Relaxed structures from a DFT study of gaseous Ru(CO)2(NH3); name: amminedicarbonylruthenium

They can include metastable forms and fragments. An ion may have rearranged or come apart. Learned potentials proposed many of the starting structures.

The neutral form of Ru(CO)2(NH3) (2 C, 3 H, 1 N, 2 O and 1 Ru atoms, singlet), relaxed in ωB97X-D3(BJ):
9
pbc="F F F"
Ru 0.072 0.608 -0.351
C 1.138 -0.816 -0.422
O 1.822 -1.747 -0.458
C 1.225 1.367 -1.556
O 1.95 1.842 -2.313
N -1.389 -0.186 1.095
H -0.878 -0.432 1.938
H -1.771 -1.041 0.702
H -2.168 0.405 1.367

The cation of Ru(CO)2(NH3) (2 C, 3 H, 1 N, 2 O and 1 Ru atoms, charge +1, doublet), relaxed in ωB97X-D3(BJ):
9
pbc="F F F"
Ru 0.101 0.63 -0.304
C 0.977 -0.968 -0.586
O 1.512 -1.952 -0.755
C 1.252 1.406 -1.627
O 1.935 1.852 -2.406
N -1.262 -0.133 1.214
H -0.766 -0.482 2.033
H -1.822 -0.911 0.87
H -1.926 0.558 1.562

The anion of Ru(CO)2(NH3) (2 C, 3 H, 1 N, 2 O and 1 Ru atoms, charge -1, doublet), relaxed in ωB97X-D3(BJ):
9
pbc="F F F"
Ru 0.032 0.448 -0.477
C 1.371 -0.684 -0.051
O 2.308 -1.368 0.14
C 1.046 1.198 -1.782
O 1.764 1.628 -2.601
N -1.483 -0.214 1.016
H -1.623 -1.204 0.851
H -2.368 0.27 0.983
H -1.047 -0.075 1.921
